Relaxed structures: P42/mnm IrO2(110) on P21/c La2SiO5(010)

3 cells of IrO2(110) on 1 of La2SiO5(010), with [1-11] along [001]; the film is strained by +3.9% and −0.9% in the plane and −0.6% along its normal. The learned potential PET-MAD placed the film on the substrate, for up to three pairs of terminations. DFT then relaxed up to 6 Å on each side of the interface, with the rest of the substrate held and the rest of the film rigid, and the same atoms of each slab alone.

The interface (24 Ir, 20 La, 98 O and 10 Si atoms), relaxed in r2SCAN+rVV10:
152
Lattice="7.0117 0 0 -2.962 8.7938 0 0 0 44.8" pbc="T T F"
O -0.28 3.738 6.866
O -0.182 1.078 7.653
O 1.026 7.808 7.663
La -1.102 8.633 7.71
La 0.918 5.48 7.913
Si -0.38 2.646 8.02
O -1.247 6.298 8.098
O 3.266 5.423 8.45
O 5.292 2.623 9.019
O 0.806 3.132 9.078
Si 4.555 6.111 9.168
La 5.159 0.142 9.345
O 2.796 0.94 9.467
O 4.349 7.703 9.58
La 3.096 3.392 9.859
O 4.907 5.214 10.468
O 1.329 5.254 10.504
La -0.475 3.397 11.226
La 1.575 0.075 11.411
O 6.346 0.999 11.387
O 0.948 7.767 11.363
O 1.717 2.571 11.838
Si 1.122 6.204 11.784
O 4.192 3.191 12.102
O -0.131 5.59 12.642
Si 2.915 2.626 12.946
O 2.348 6.218 12.892
O -2.303 7.8 13.31
La 2.444 8.693 13.297
O 3.111 1.05 13.355
La 4.545 5.372 13.516
O 2.676 3.582 14.217
O -0.83 3.582 14.257
La 1.04 5.372 14.958
O 6.617 1.05 15.119
O 1.203 7.8 15.164
La -1.062 8.693 15.177
Si -0.591 2.626 15.528
O -1.158 6.218 15.582
O 3.375 5.59 15.832
O 0.674 3.204 16.393
O 5.208 2.575 16.643
Si 4.641 6.167 16.697
La 5.111 0.101 17.047
O 2.846 0.994 17.061
O -2.568 7.744 17.106
La 3.01 3.422 17.267
O 1.373 5.212 18.007
O 4.879 5.212 17.968
La -0.496 3.422 18.709
La 1.605 0.101 18.928
O 6.352 0.994 18.915
O 0.938 7.744 18.87
O 1.702 2.575 19.332
Si 1.135 6.167 19.278
O 4.18 3.204 19.582
O -0.14 5.604 20.121
O 2.335 6.223 20.404
Si 2.913 2.622 20.451
O -2.284 7.82 20.829
La 2.45 8.719 20.826
O 3.105 1.061 20.898
La 4.54 5.366 20.931
O -0.874 3.571 21.62
O 2.678 3.6 21.707
La 0.986 5.362 22.396
O 6.634 1.099 22.578
O 1.215 7.789 22.722
La -1.074 8.614 22.767
Si -0.695 2.671 22.949
O -1.265 6.121 22.907
O 0.62 3.278 23.708
O 3.327 5.32 23.701
O 4.974 2.548 23.899
Si 4.645 6.165 24.152
O 4.333 7.747 24.192
La 5.287 0.142 24.56
La 2.758 3.124 24.57
O 2.954 0.417 25.195
O -1.536 5.595 25.402
O 0.045 1.449 26.164
O 1.512 4.391 26.174
O 2.742 7.312 26.23
Ir 2.904 0.043 27.191
O 0.347 6.805 27.243
O 4.697 0.957 27.27
O 2.503 2.026 27.272
Ir 0.738 2.932 27.343
O -0.983 3.873 27.346
Ir -1.413 5.868 27.316
O -1.799 7.865 27.264
Ir 4.314 2.947 27.406
O 3.843 4.945 27.414
Ir 2.083 5.87 27.384
Ir 3.489 8.782 27.39
O 1.395 4.398 28.549
O 0.067 1.483 28.552
O 2.754 7.336 28.577
O 2.864 0.003 29.229
O 4.07 3.006 29.312
O -1.43 5.902 29.283
O 5.264 0.554 30.462
Ir 0.018 1.494 30.486
Ir 3.511 1.477 30.464
O 1.774 2.426 30.503
O -0.397 3.486 30.464
Ir 1.374 4.421 30.483
Ir 4.879 4.436 30.48
O 3.141 5.369 30.507
O 0.95 6.417 30.478
Ir -0.784 7.361 30.464
Ir 2.718 7.353 30.494
O -2.529 8.295 30.491
O 2.848 0.028 31.669
O 4.198 2.959 31.669
O -1.464 5.891 31.669
O 0.015 1.496 32.429
O 1.365 4.428 32.429
O 2.714 7.359 32.429
Ir 2.846 0.032 33.631
Ir 6.35 0.03 33.629
O 4.611 0.964 33.637
O 2.43 2.03 33.633
Ir 0.689 2.962 33.629
Ir 4.196 2.964 33.631
O -1.051 3.895 33.637
O 3.779 4.961 33.633
Ir -1.466 5.895 33.631
Ir 2.038 5.893 33.629
O 0.299 6.826 33.637
O -1.882 7.892 33.633
O 0.011 1.498 34.808
O 1.361 4.429 34.808
O 2.711 7.361 34.808
O 2.842 0.037 35.57
O 4.192 2.968 35.57
O -1.47 5.899 35.57
Ir 0.004 1.504 36.72
Ir 1.354 4.435 36.72
Ir 2.704 7.366 36.72
Ir 3.511 1.505 36.808
O 1.761 2.444 36.841
Ir 4.861 4.436 36.808
O 3.111 5.375 36.841
Ir -0.8 7.368 36.808
O -2.551 8.306 36.841
O 5.258 0.563 36.852
O -0.404 3.494 36.852
O 0.946 6.425 36.852
O 2.82 0.047 37.935
O 4.17 2.978 37.935
O -1.492 5.909 37.935

The strained slab of P42/mnm IrO2(110) alone (24 Ir and 48 O atoms), relaxed in r2SCAN+rVV10:
72
Lattice="7.0117 0 0 -2.962 8.7938 0 0 0 25.6" pbc="T T F"
O -0.008 1.51 6.923
O 1.342 4.441 6.923
O 2.692 7.372 6.923
Ir 2.825 0.043 8.148
Ir 6.331 0.043 8.069
O 4.587 0.979 8.057
O 2.413 2.039 8.056
Ir 0.669 2.975 8.069
Ir 4.175 2.975 8.148
O -1.075 3.91 8.056
O 3.763 4.971 8.056
Ir -1.487 5.906 8.148
Ir 2.019 5.906 8.07
O 0.275 6.842 8.056
O -1.899 7.902 8.056
O -0.005 1.508 9.28
O 1.345 4.44 9.28
O 2.695 7.371 9.28
O 2.826 0.043 10.052
O 4.176 2.974 10.052
O -1.486 5.905 10.052
O 5.243 0.568 11.222
Ir -0.003 1.508 11.221
Ir 3.503 1.507 11.233
O 1.762 2.447 11.222
O -0.418 3.5 11.222
Ir 1.347 4.439 11.221
Ir 4.853 4.439 11.233
O 3.112 5.378 11.222
O 0.931 6.431 11.222
Ir -0.809 7.37 11.233
Ir 2.697 7.37 11.221
O -2.55 8.31 11.222
O 2.83 0.04 12.42
O 4.18 2.972 12.42
O -1.482 5.903 12.42
O -0.003 1.509 13.18
O 1.347 4.44 13.18
O 2.697 7.371 13.18
Ir 2.828 0.044 14.383
Ir 6.332 0.043 14.38
O 4.593 0.976 14.388
O 2.412 2.042 14.384
Ir 0.671 2.974 14.38
Ir 4.178 2.976 14.383
O -1.069 3.907 14.388
O 3.762 4.973 14.384
Ir -1.484 5.907 14.383
Ir 2.021 5.905 14.38
O 0.281 6.838 14.388
O -1.9 7.905 14.384
O -0.007 1.51 15.559
O 1.343 4.442 15.559
O 2.693 7.373 15.559
O 2.824 0.049 16.322
O 4.174 2.98 16.322
O -1.488 5.912 16.322
Ir -0.014 1.516 17.472
Ir 1.336 4.447 17.472
Ir 2.686 7.378 17.472
O 5.24 0.575 17.604
Ir 3.494 1.517 17.559
O 1.743 2.456 17.592
O -0.422 3.506 17.604
Ir 4.844 4.448 17.559
O 3.093 5.387 17.592
O 0.928 6.438 17.604
Ir -0.818 7.38 17.559
O -2.569 8.319 17.592
O 2.802 0.059 18.687
O 4.152 2.99 18.687
O -1.51 5.921 18.687
